Relaxed structures: amorphous As43Ge12Se45

A learned potential made each cell by melting and quenching, and DFT then relaxed it at 0 K.

A cell of the glass, with its volume free (As42Ge12Se44), relaxed in r2SCAN+rVV10:
98
Lattice="14.0668 0 0 0 14.0668 0 0 0 14.0668" pbc="T T T"
Se 12.354 0.426 0.488
Ge 3.783 6.088 0.54
As 10.336 10.648 0.625
Se 5.115 11.446 0.814
Se 8.18 13.849 1
Se 1.957 9.567 1.164
Ge 0.399 13.842 1.436
Se 5.079 7.711 1.642
Se 8.145 9.678 1.582
Se 12.442 8.456 1.747
As 2.93 11.666 1.804
As 10.368 5.231 2.038
As 10.024 12.763 2.039
Ge 6.195 13.103 2.137
Se 1.457 1.707 2.236
Se 3.06 4.551 2.223
Se 5.23 1.18 2.389
As 0.09 6.867 2.463
Se 12.324 3.853 2.632
Se 13.701 12.079 2.901
As 10.879 7.36 3.251
As 1.669 8.575 3.35
As 8.712 11.128 3.332
As 11.373 1.761 3.362
Se 8.685 4.562 3.641
Ge 3.247 1.036 3.727
As 3.746 7.169 3.68
As 1.616 4.214 4.323
Se 6.799 12.164 4.274
As 12.865 6.544 4.585
As 10.794 10.368 4.562
Ge 9.775 2.861 4.898
Se 3.102 12.998 4.871
Se 13.104 1.424 5.049
Se 4.555 9.081 5.033
Ge 13.092 13.138 4.965
Se 3.415 2.829 5.273
Se 10.847 12.557 5.547
Se 1.785 6.095 5.634
Se 7.956 1.591 5.713
Se 13.182 8.715 5.676
As 7.739 8.017 5.935
Ge 9.667 9.37 6.522
As 8.904 5.969 6.726
Se 0.16 11.918 6.684
Se 10.811 3.374 6.995
As 4.346 7.937 7.143
As 3.69 13.691 7.119
Se 11.583 8.105 7.343
Se 6.8 4.967 7.449
Ge 8.079 12.922 7.668
As 4.739 11.513 7.784
Se 0.376 1.566 7.914
As 8.894 2.191 7.926
As 6.559 8.666 8.018
Ge 1.378 13.446 8.035
As 2.97 9.78 8.087
As 3.03 4.183 8.428
Se 9.047 10.732 8.358
Se 10.003 0.153 8.559
As 1.871 6.311 9.114
As 9.309 6.77 9.081
As 6.833 6.537 9.302
As 1.892 2.362 9.594
As 4.995 1.541 9.731
As 11.84 11.256 9.677
Se 13.78 5.601 9.804
Se 10.105 4.611 9.908
As 0.138 10.613 10.028
As 4.871 4.013 10.103
As 4.92 12.2 10.206
Se 7.299 12.845 10.17
Se 1.293 12.729 10.339
As 11.74 8.968 10.645
As 3.066 9.422 10.608
Se 12.432 1.812 10.676
As 7.227 1.193 10.816
Ge 0.078 3.474 10.841
As 3.402 6.969 11.04
Se 5.364 10.017 11.102
As 9.48 9.061 11.587
As 11.208 12.524 11.73
As 3.904 1.184 11.951
As 3.463 3.672 12.117
As 13.576 9.582 12.226
Ge 10.014 4.907 12.267
As 9.198 11.312 12.612
Se 6.128 1.06 12.92
Ge 12.302 2.229 13.007
Se 2.072 6.838 13.035
Se 8.132 6.086 13.056
Se 11.745 6.315 13.109
Se 0.069 3.709 13.243
Se 12.77 11.558 13.303
Se 10.041 2.837 13.466
Se 5.187 4.479 13.529
As 9.853 7.734 13.672
Se 1.966 12.866 14.013

A cell of the glass, with its volume free (As44Ge12Se46), relaxed in r2SCAN+rVV10:
102
Lattice="14.2117 0 0 0 14.2117 0 0 0 14.2117" pbc="T T T"
As 6.53 5.442 -0.001
As 1.91 6.467 0.185
Se 7.045 7.766 0.339
Se 3.545 3.251 1.044
As 13.598 11.514 1.073
Se 2.779 13.297 1.088
Se 6.303 0.408 1.446
As 2.776 9.801 1.353
As 12.943 13.924 1.409
Se 11.927 4.651 1.587
Se 1.031 8.184 1.619
As 3.675 5.51 1.855
As 7.438 4.162 1.99
As 6.092 10.829 1.967
Ge 5.537 2.546 2.179
As 10.436 6.478 2.158
Ge 4.833 12.93 2.244
As 8.446 11.677 2.332
As 1.515 11.726 2.428
Se 12.285 7.781 3.008
Se 12.145 11.67 3.1
Se 6.161 5.577 3.529
Se 8.817 9.577 3.462
Se 10.982 1.745 3.654
Se 2.206 5.575 3.746
Se 0.828 1.992 3.875
Ge 11.577 4.005 3.872
Ge 11.174 9.669 3.861
Se 8.231 13.562 4.003
Se 9.678 5.42 4.241
As 4.728 2.262 4.484
As 3.965 9.006 4.458
As 5.791 10.694 4.461
Ge 2.585 3.391 4.613
Se 4.354 12.643 4.565
Se 0.542 9.921 5.179
Se 13.207 4.775 5.399
As 5.934 4.141 5.529
Se 7.902 2.75 5.636
Se 13.298 13.428 5.619
Ge 11.304 0.502 5.718
As 9.555 12.924 5.88
Ge 0.433 1.07 6.048
As 4.783 7.328 6.102
Se 11.172 9.879 6.277
As 6.599 0.805 6.403
As 11.765 6.514 6.401
As 2.627 9.798 6.392
Se 2.378 14.172 6.867
Se 2.484 3.878 6.989
Se 2.623 7.468 7.125
Ge 13.381 9.516 7.064
As 8.314 5.963 7.172
Se 8.331 8.45 7.426
Se 6.042 11.117 7.462
As 13.693 2.722 7.639
Se 11.423 1.827 7.692
Se 8.391 14.031 7.695
Ge 6.011 8.724 7.752
Se 13.513 7.304 7.941
Ge 3.246 1.828 8.001
Se 10.477 5.416 8.115
Se 5.557 1.601 8.49
Se 14.123 11.13 8.656
Se 6.936 5.439 8.943
As 4.739 12.113 9.189
As 0.004 1.425 9.744
As 9.3 10.826 9.656
Se 5.166 8.218 9.908
As 10.45 8.582 9.919
Se 2.379 1.795 10.231
As 3.668 10.104 10.156
Se 8.567 2.026 10.327
As 2.254 5.194 10.253
Ge 12.789 11.122 10.64
Se 13.148 3.364 10.834
As 6.494 12.838 10.823
As 6.766 3.544 10.884
As 10.703 12.395 10.865
As 1.426 7.43 11.132
As 7.453 10.591 11.268
As 8.72 7.598 11.422
Se 12.273 8.96 11.511
Se 4 5.12 11.929
As 0.955 4.011 11.994
Se 10.113 5.737 12.106
Se 14.14 12.433 12.122
As 12.666 0.214 12.281
As 8.093 0.99 12.48
As 4.513 10.489 12.477
Se 4.765 12.897 12.489
Se 5.908 1.948 12.644
Ge 8.219 4.443 12.699
As 3.418 7.41 12.663
As 0.008 6.191 12.79
Se 2.242 10.218 13.247
As 10.834 11.531 13.209
As 8.444 10.922 13.498
As 9.219 8.54 13.681
Se 9.247 2.647 13.886
Se 14.095 1.115 14.006
As 10.976 13.859 14.06

A cell of the glass, with its volume free (As42Ge12Se44), relaxed in r2SCAN+rVV10:
98
Lattice="14.1463 0 0 0 14.1463 0 0 0 14.1463" pbc="T T T"
As 12.456 7.486 0.248
Ge 9.678 1.614 0.256
Se 1.4 1.227 0.61
Se 4.871 2.875 0.561
As 4.914 6.828 0.607
Ge 3.53 4.786 0.89
Ge 10.249 8.398 0.916
As 6.852 9.749 0.913
Se 7.846 11.97 0.885
Se 8.487 3.546 0.957
Se 4.857 13.423 1.057
As 1.137 13.046 1.162
Ge 3.548 1.209 1.623
Ge 10.373 4.871 1.588
Se 11.032 10.473 1.87
As 3.27 8.109 2.017
As 6.803 6.949 2.359
As 9.335 0.335 2.533
As 9.318 6.845 2.588
Se 13.083 7.238 2.611
Se 2.375 4.582 2.978
As 8.319 12.303 3.235
As 13.78 12.92 3.156
Se 11.602 3.769 3.298
Ge 12.653 9.476 3.286
Se 4.367 9.811 3.251
Se 0.54 10.686 3.371
As 7.506 1.664 3.528
Se 6.473 5.128 3.883
Ge 3.193 6.605 3.94
As 3.531 1.416 4.136
Se 6.614 13.647 4.341
As 10.962 0.856 4.415
As 6.204 8.72 4.433
Se 1.187 1.866 4.486
As 3.151 13.135 4.581
As 9.467 9.273 4.693
As 10.054 4.263 5.112
As 0.82 13.711 5.174
As 5.21 6.592 5.372
Se 1.523 7.442 5.41
As 9.034 2 5.507
Se 11.761 9.483 5.472
Se 10.814 12.961 5.739
Se 8.696 7.713 6.337
Se 6.076 10.299 6.357
As 13.121 5.458 6.611
As 8.417 10.055 6.826
Se 11.551 3.658 6.915
As 4.08 13.264 6.908
As 2.507 6.091 7.127
Se 2.85 11.309 7.686
As 11.158 0.133 7.764
As 0.838 4.299 7.761
Se 2.682 0.84 7.896
As 12.194 7.34 7.997
Se 14.136 8.763 7.968
Se 4.946 3.822 8.226
Se 13.381 13.475 8.261
Se 6.991 6.747 8.964
As 1.766 7.535 9.044
Se 9.156 2.461 9.342
Ge 4.148 1.929 9.405
Se 10.01 12.981 9.446
Se 5.956 0.475 9.925
As 0.528 5.496 9.91
Se 5.838 11.118 9.877
As 3.556 11.852 9.914
Se 9.132 9.396 10.016
Se 12.872 2.556 10.112
Ge 5.741 5.088 10.057
Se 10.447 5.688 10.204
As 11.497 9.642 10.178
As 13.506 0.214 10.447
As 12.286 7.234 10.467
Ge 8.658 7.154 10.612
Ge 7.525 1.967 10.944
Se 0.453 10.977 10.927
As 10.764 2.268 11.232
Se 4.115 6.362 11.181
As 2.628 9.95 11.201
As 11.125 13.901 11.342
Se 2.908 2.414 11.364
Ge 2.376 4.734 11.384
Se 6.683 3.956 11.902
As 6.327 11.929 12.132
Se 11.478 10.374 12.498
Se 8.166 0.562 12.832
Se 7.965 6.907 12.885
As 4.183 13.12 12.887
As 5.456 9.769 12.981
As 13.807 10.528 13.139
As 8.613 9.164 13.415
As 3.268 10.861 13.457
Se 1.567 4.995 13.621
Se 13.336 12.744 13.936
Se 11.927 5.212 13.961
Se 11.901 1.692 14.11

A cell of the glass, with its volume free (As44Ge12Se46), relaxed in r2SCAN+rVV10:
102
Lattice="14.3028 0 0 0 14.3028 0 0 0 14.3028" pbc="T T T"
Se 11.136 8.341 0.031
Se 0.314 7.585 0.324
Se 2.626 10.524 0.265
As 12.464 0.269 0.517
Ge 12.217 3.522 0.571
Ge 9.635 9.956 0.901
Se 7.478 9.019 1.079
Se 5.007 0.487 1.237
As 8.797 4.741 1.204
As 13.362 11.317 1.441
Ge 12.993 8.866 1.452
Se 13.776 2.027 1.575
As 8.476 2.283 1.598
Se 1.686 4.488 1.582
As 6.239 11.026 1.614
Se 3.804 7.666 1.753
As 2.425 12.29 1.908
As 11.068 5.128 2.054
Ge 1.605 6.807 2.139
As 3.914 3.817 2.189
Se 7.701 12.825 2.436
As 5.21 5.957 2.606
Se 10.413 10.179 3.12
As 0.872 10.776 3.055
As 10.25 1.575 3.201
As 6.985 2.97 3.488
Se 12.711 7.964 3.662
Se 3.993 11.67 3.689
Se 2.639 0.793 3.889
As 10.895 3.765 4.114
Ge 8.775 11.546 4.135
Se 8.38 6.883 4.29
As 0.529 7.112 4.401
As 8.202 1.033 4.504
As 14.138 4.661 4.519
Ge 8.581 4.499 4.566
Se 0.366 12.149 5.01
As 4.714 5.963 5.084
Ge 2.601 13.018 5.079
Se 3.842 8.208 5.27
Se 2.058 4.251 5.405
Se 7.168 10.366 5.403
Se 10.282 12.779 5.477
Ge 1.706 1.91 5.716
Se 13.68 1.667 5.973
As 6.822 6.737 6.133
As 5.873 13.854 6.138
As 11.464 9.51 6.363
Se 11.023 7.109 6.562
Se 8.846 1.495 6.812
Se 5.749 3.246 6.774
As 13.714 3.953 6.925
As 7.8 4.544 6.894
As 13.841 8.991 7.25
As 6.947 11.86 7.256
As 3.672 13.397 7.298
As 2.781 7.91 7.434
Se 2.894 1.327 7.715
As 9.378 12.464 7.678
As 6.677 1.246 7.813
Se 11.435 3.804 7.754
As 12.986 6.749 7.896
Se 3.409 10.165 7.996
Se 10.04 10.159 8.181
Se 4.131 6.119 8.556
Se 6.881 8.724 9.018
Se 12.101 0.667 9.299
As 13.848 10.064 9.418
Se 0.151 3.648 9.924
Ge 5.931 6.782 9.949
Ge 1.923 10.48 9.873
As 12.104 3.008 9.961
Se 7.388 4.866 10.038
Se 11.874 7.124 9.997
As 1.313 7.15 10.418
As 1.894 12.904 10.533
Se 7.91 12.018 10.594
Se 11.839 11.81 10.937
Se 4.243 12.906 11.05
As 13.535 8.309 11.189
As 6.971 9.799 11.196
Se 2.66 8.869 11.491
As 11.479 14.111 11.476
Se 9.152 8.957 11.878
Ge 9.753 11.236 11.903
As 4.889 0.767 11.987
Se 2.108 5.632 12.13
As 0.563 3.777 12.313
Ge 7.167 5.121 12.368
Se 5.691 7.023 12.357
As 13.587 0.462 12.623
As 1.123 13.139 12.931
Se 12.87 4.883 13.022
Se 9.397 5.168 13.185
Se 6.409 3.223 13.592
As 0.409 10.873 13.665
Se 5.848 11.783 13.667
As 6.5 14.099 13.747
Se 10.801 1.834 13.921
As 3.361 1.333 13.964
As 4.099 3.752 13.997
Se 9.748 12.087 14.119

A cell of the glass, with its volume free (As42Ge12Se44), relaxed in r2SCAN+rVV10:
98
Lattice="14.1603 0 0 0 14.1603 0 0 0 14.1603" pbc="T T T"
Se 7.442 3.86 -0.001
Ge 11.779 8.841 0.144
Se 2.907 8.964 0.191
Se 11.658 12.539 0.402
As 5.632 10.511 0.518
As 7.109 0.068 1.138
Ge 0.822 1.775 1.289
As 7.538 11.789 1.461
Se 4.314 2.984 1.851
As 3.69 13.698 1.87
As 12.902 5.819 1.996
As 5.866 8.542 2.032
Se 12.793 2.037 2.202
As 0.494 7.596 2.224
Se 9.206 0.602 2.338
Se 9.021 6.469 2.416
Se 11.431 9.442 2.412
Se 1.966 12.065 2.364
As 10.442 12.657 2.504
Se 2.33 6.139 2.807
As 2.692 1.574 2.912
Ge 11.185 7.181 3.117
As 8.105 8.516 3.259
As 12.669 13.231 3.635
As 6.667 12.048 3.813
Se 5.188 10.09 3.949
Se 5.04 13.794 3.9
Ge 2.786 11.065 4.325
Ge 12.994 3.034 4.388
As 3.424 7.527 4.505
Se 10.724 3.677 4.669
Se 5.413 4.092 4.872
Se 13.905 5.2 4.901
As 1.458 9.105 4.923
Se 12.912 11.179 4.966
Se 7.181 7.474 5.236
Ge 3.055 3.653 5.46
Se 11.2 7.518 5.455
As 11.886 0.147 5.74
Se 13.893 1.502 5.922
Se 9.428 10.658 5.928
As 11.789 5.308 6.17
Se 2.49 12.429 6.26
As 3.133 6.095 6.532
Ge 7.895 9.07 6.846
As 6.504 4.528 6.914
As 12.846 12.409 7.023
As 1.181 10.586 7.061
Se 3.469 2.195 7.38
As 6.726 12.514 7.46
As 9.237 12.339 7.629
As 1.413 7.48 7.673
Se 6.01 10.244 7.718
As 5.229 6.517 7.762
Se 0.574 4.306 8.242
Se 9.04 7.844 8.533
As 2.775 9.368 8.54
As 10.923 9.426 8.541
As 5.322 3.022 8.568
Se 11.336 1.531 9.097
As 12.771 6.638 9.109
As 7.866 0.864 9.575
As 4.507 5.113 9.703
As 0.976 6.188 9.711
As 9.4 10.994 9.742
Se 6.485 13.069 9.805
Se 0.702 2.752 10.021
Se 12.078 8.522 10.452
Ge 12.544 2.948 10.563
Se 11.607 5.137 10.604
Se 6.743 5.4 10.581
As 1.32 9.545 10.583
Se 0.531 11.795 10.597
Ge 10.016 0.374 10.738
As 2.562 13.114 10.675
As 11.077 12.34 10.98
Se 5.034 8.738 11.194
As 6.907 1.907 11.6
As 1.49 0.83 12.036
As 8.824 3.339 12.197
Ge 3.188 9.865 12.162
Se 3.736 1.676 12.307
As 6.802 9.504 12.644
Se 3.721 12.148 12.552
Se 12.33 2.338 12.841
Ge 6.268 5.546 12.92
Se 7.431 14.011 12.892
As 10.143 1.399 13.014
Se 9.93 9.462 12.975
As 9.846 11.883 13.114
Se 3.946 5.656 13.312
Se 13.845 9.829 13.74
Se 7.42 7.432 13.806
Ge 3.36 3.436 13.877
As 0.873 7.719 13.917
Se 11.992 6.492 13.984
Se 1.035 3.737 14.115
Se 0.904 13.928 14.122

A cell of the glass, with its volume free (As44Ge12Se46), relaxed in r2SCAN+rVV10:
102
Lattice="14.1949 0 0 0 14.1949 0 0 0 14.1949" pbc="T T T"
As 3.159 6.413 0.13
Se 1.092 13.073 0.322
Se 3.488 10.152 0.407
Se 12.663 10.512 0.351
As 3.663 1.532 0.537
Se 5.952 2.223 0.65
Ge 6.859 0.038 0.918
Se 9.151 0.207 1.516
As 11.637 8.732 1.642
Se 8.678 4.133 1.862
Ge 6.966 6.94 1.869
Se 6.623 9.296 1.881
Se 13.295 1.09 2.141
Se 12.327 4.784 2.132
Se 1.766 4.148 2.202
As 3.793 12.597 2.19
As 10.763 2.95 2.344
As 3.504 7.383 2.441
As 9.29 6.336 2.509
Se 6.106 12.926 2.789
Ge 13.899 3.142 2.936
As 9.972 10.056 2.863
Se 0.747 10.291 2.92
Se 5.263 5.874 3.134
As 13.558 8.27 3.19
As 2.716 0.321 3.51
As 1.723 6.049 3.708
Se 11.328 11.828 3.778
As 5.347 2.397 4.161
As 2.977 2.948 4.834
As 10.263 3.058 4.807
Ge 10.258 8.59 4.845
Se 0.888 13.452 4.876
As 9.255 6.335 5.033
As 3.435 10.711 5.054
As 4.584 0.224 5.188
As 0.986 10.943 5.19
Se 14.012 2.998 5.34
As 11.497 5.152 5.281
Se 12.627 8.492 5.365
As 12.057 1.566 5.546
Se 3.048 5.213 5.623
Se 8.57 13.832 5.631
Se 3.646 8.41 5.731
Ge 10.088 12.007 5.782
Se 6.77 3.128 5.937
Se 9.173 9.91 6.518
As 3.437 1.597 6.896
As 3.901 11.981 7.095
Ge 1.802 14.008 7.146
Se 6.194 11.032 7.243
Se 11.677 12.559 7.443
As 5.278 4.036 7.606
Se 6.397 6.214 7.574
As 11.71 4.876 7.816
As 11.78 2.367 7.933
Ge 8.563 0.182 7.979
Se 14.147 4.999 7.969
As 3.078 8.027 8.02
As 0.627 8.594 8.01
Se 9.367 2.423 8.295
As 6.056 14.12 8.479
Se 14.135 0.209 8.567
Ge 3.239 10.372 8.826
As 9.931 12.574 9.109
Se 0.938 10.563 9.411
As 6.628 11.866 9.423
Ge 0.222 6.751 9.615
As 11.347 8.37 9.615
As 6.521 3.231 9.654
Ge 6.875 6.296 9.868
Se 5.423 1.25 10.401
Se 9.012 5.402 10.444
As 1.28 1.049 10.509
Se 7.247 8.569 10.454
Se 4.719 10.918 10.644
Se 11.186 13.951 10.642
Se 11.872 10.426 10.691
Se 5.267 4.874 10.934
Ge 9.4 7.676 10.946
Se 2.364 13.16 11.025
Se 2.107 6.518 11.1
Se 12.571 6.895 11.075
As 12.461 2.954 11.304
As 9.377 0.736 11.932
As 13.647 0.916 12.196
As 2.441 9.868 12.46
As 0.794 11.894 12.507
Se 2.914 2.622 12.703
Se 10.507 2.708 12.761
Se 13.742 4.305 12.806
Ge 10.972 10.119 12.895
As 5.047 7.369 13.042
As 1.316 7.671 13.092
Se 9.977 7.98 13.228
Se 9.108 11.558 13.241
Se 6.204 13.074 13.222
As 0.697 2.399 13.784
Se 6.877 6.088 13.842
As 10.337 13.581 13.772
As 5.744 9.629 13.87
As 3.766 13.336 13.968
